Relaxed structures from a DFT study of SiCl4 adsorbed on bare monoclinic ZrO2(-111)

They can include metastable forms and reference structures, such as a clean host or a free molecule. Learned potentials proposed many of the starting structures, and made any amorphous part.

A slab (Cl4O72SiZr36), relaxed in r2SCAN+rVV10 with the first 36 atoms held:
113
Lattice="11.9703 0 0 -4.9808 11.1149 0 0 0 30" pbc="T T F"
O 8.003 3.232 5
O 2.352 6.937 5
O -3.298 10.642 5
O 10.682 0.442 5.446
O 5.032 4.147 5.446
O -0.619 7.852 5.446
O 4.436 0.532 5.537
O -1.214 4.237 5.537
O 5.106 7.942 5.537
O 8.232 0.659 5.926
Zr 9.528 2.347 5.899
O 2.582 4.364 5.926
Zr 3.877 6.052 5.899
O -3.069 8.069 5.926
Zr -1.773 9.757 5.899
O 1.8 2.027 6.142
O 8.12 5.732 6.142
O 2.47 9.437 6.142
Zr 3.832 2.599 6.155
Zr -1.819 6.304 6.155
Zr 4.501 10.009 6.155
Zr 6.307 0.128 6.431
Zr 0.589 0.353 6.428
Zr 0.657 3.833 6.431
Zr 6.909 4.058 6.428
Zr 6.976 7.538 6.431
Zr 1.258 7.763 6.428
O 5.876 2.143 6.948
O 0.226 5.848 6.948
O 6.546 9.553 6.948
O -0.562 2.257 7.149
O 5.758 5.962 7.149
O 0.108 9.667 7.149
O 8.593 3.098 7.498
O 2.943 6.803 7.498
O -2.708 10.508 7.498
O 3.773 2.953 8.135
O -1.881 6.657 8.138
O 4.451 10.384 8.135
O 6.697 0.219 8.513
O 1.045 3.914 8.514
O 7.367 7.628 8.511
O 0.242 0.312 8.741
O 6.561 4.01 8.729
O 0.913 7.719 8.743
Zr 5.54 2.064 9.045
Zr -0.106 5.781 9.038
Zr 6.221 9.481 9.061
O 4.25 0.471 9.202
O -1.395 4.171 9.209
O 4.919 7.883 9.171
Zr -0.285 2.297 9.313
Zr 6.044 6.005 9.281
Zr 0.394 9.716 9.317
Zr 8.613 3.617 9.5
Zr 2.97 7.326 9.518
Zr -2.686 10.985 9.502
O 9.749 1.727 9.633
O 4.093 5.432 9.604
O -1.555 9.128 9.591
Zr 2.809 3.853 9.742
Zr 8.454 0.117 9.757
Zr -2.863 7.553 9.774
O 1.791 1.878 10.081
O 8.091 5.6 10.064
O 2.45 9.309 10.075
O 7.302 1.99 10.294
O 1.649 5.689 10.292
O -3.991 9.4 10.3
O 4.572 2.953 10.651
O -1.092 6.628 10.652
O 5.194 10.305 10.659
O 6.064 6.554 11.294
O 0.436 10.242 11.337
O -0.207 2.835 11.367
O 8.936 3.666 11.637
O 3.273 7.345 11.646
O -2.355 11.072 11.648
O 2.46 3.747 11.837
O 8.128 0.062 11.873
O -3.223 7.478 11.863
Zr 1.554 1.746 12.243
O 0.184 0.224 12.376
Zr 7.669 2.064 12.362
Zr 7.737 5.594 12.36
Zr 2.052 5.754 12.373
Zr 2.102 9.255 12.384
Zr -3.569 9.499 12.474
Zr 4.538 3.339 12.626
O 6.563 3.891 12.593
Zr -1.095 6.989 12.618
Zr 5.198 10.729 12.645
O 0.936 7.533 12.663
Zr -1.305 3.611 12.847
O 5.789 1.552 12.941
Zr 5.133 7.303 12.896
O 6.456 8.989 12.906
O 0.15 5.147 12.951
O -1.524 8.944 12.996
Zr -0.527 10.943 13.001
O 9.583 1.723 13.214
O 3.346 1.821 13.29
O 3.917 5.367 13.257
O -2.345 5.454 13.309
O 3.99 9.16 13.348
O 6.645 6.386 13.796
O 1.035 10.066 13.834
O 0.35 2.467 13.963
Cl -2.87 10.664 14.718
Si -0.132 2.067 15.426
Cl 10.914 0.235 15.597
Cl 10.373 3.497 15.798
Cl 1.255 2.241 16.871

A slab (Cl4O72SiZr36), relaxed in r2SCAN+rVV10 with the first 36 atoms held:
113
Lattice="11.9703 0 0 -4.9808 11.1149 0 0 0 30" pbc="T T F"
O 8.003 3.232 5
O 2.352 6.937 5
O -3.298 10.642 5
O 10.682 0.442 5.446
O 5.032 4.147 5.446
O -0.619 7.852 5.446
O 4.436 0.532 5.537
O -1.214 4.237 5.537
O 5.106 7.942 5.537
O 8.232 0.659 5.926
Zr 9.528 2.347 5.899
O 2.582 4.364 5.926
Zr 3.877 6.052 5.899
O -3.069 8.069 5.926
Zr -1.773 9.757 5.899
O 1.8 2.027 6.142
O 8.12 5.732 6.142
O 2.47 9.437 6.142
Zr 3.832 2.599 6.155
Zr -1.819 6.304 6.155
Zr 4.501 10.009 6.155
Zr 6.307 0.128 6.431
Zr 0.589 0.353 6.428
Zr 0.657 3.833 6.431
Zr 6.909 4.058 6.428
Zr 6.976 7.538 6.431
Zr 1.258 7.763 6.428
O 5.876 2.143 6.948
O 0.226 5.848 6.948
O 6.546 9.553 6.948
O -0.562 2.257 7.149
O 5.758 5.962 7.149
O 0.108 9.667 7.149
O 8.593 3.098 7.498
O 2.943 6.803 7.498
O -2.708 10.508 7.498
O 3.779 2.963 8.128
O -1.87 6.676 8.138
O 4.44 10.376 8.139
O 6.697 0.207 8.517
O 1.041 3.928 8.506
O 7.371 7.629 8.512
O 0.236 0.306 8.737
O 6.561 4.011 8.746
O 0.92 7.728 8.732
Zr -0.115 5.777 9.048
Zr 6.209 9.483 9.042
Zr 5.561 2.068 9.056
O 4.254 0.465 9.193
O -1.406 4.185 9.191
O 4.923 7.877 9.17
Zr -0.281 2.313 9.305
Zr 6.059 5.999 9.303
Zr 0.377 9.711 9.299
Zr 8.607 3.604 9.537
Zr 2.983 7.297 9.483
Zr -2.692 11.03 9.499
O 9.75 1.724 9.605
O 4.108 5.423 9.63
O -1.56 9.143 9.614
Zr 2.796 3.826 9.737
Zr 8.451 0.167 9.769
Zr -2.851 7.536 9.765
O 1.761 1.899 10.06
O 8.12 5.6 10.074
O 2.459 9.297 10.075
O 7.305 1.977 10.299
O 1.657 5.699 10.281
O -3.999 9.402 10.299
O 4.499 2.869 10.64
O -1.063 6.67 10.665
O 5.213 10.325 10.659
O -0.246 2.884 11.32
O 6.128 6.603 11.299
O 0.444 10.22 11.365
O 3.292 7.372 11.623
O -2.342 11.07 11.631
O 8.936 3.637 11.666
O 2.472 3.785 11.84
O 8.08 0.048 11.882
O -3.163 7.481 11.87
Zr 2.241 9.185 12.217
O 6.462 3.906 12.291
Zr 1.392 1.898 12.369
Zr 7.782 5.515 12.396
Zr 2.041 5.777 12.358
Zr -3.599 9.476 12.371
Zr 7.719 2.093 12.485
O 0.266 0.168 12.573
Zr 4.522 3.337 12.599
Zr -1.095 7.043 12.647
O 0.948 7.635 12.604
Zr 5.222 10.707 12.63
Zr -0.625 11.058 12.84
O 5.763 1.53 12.928
O 0.156 5.28 12.921
Zr 5.18 7.25 12.914
O 9.758 1.548 13.05
Zr -1.234 3.568 12.971
O 6.489 8.949 12.976
O 3.924 5.386 13.237
O 3.295 1.771 13.301
O -2.272 5.524 13.296
O -1.694 9.146 13.251
O 3.981 9.133 13.348
O 0.341 2.685 13.82
O 6.654 6.305 13.81
O 1.086 10.007 13.936
Cl 8.212 3.308 14.698
Si 0.738 9.667 15.448
Cl 0.076 7.747 15.729
Cl -0.812 10.96 15.881
Cl 2.267 9.986 16.72
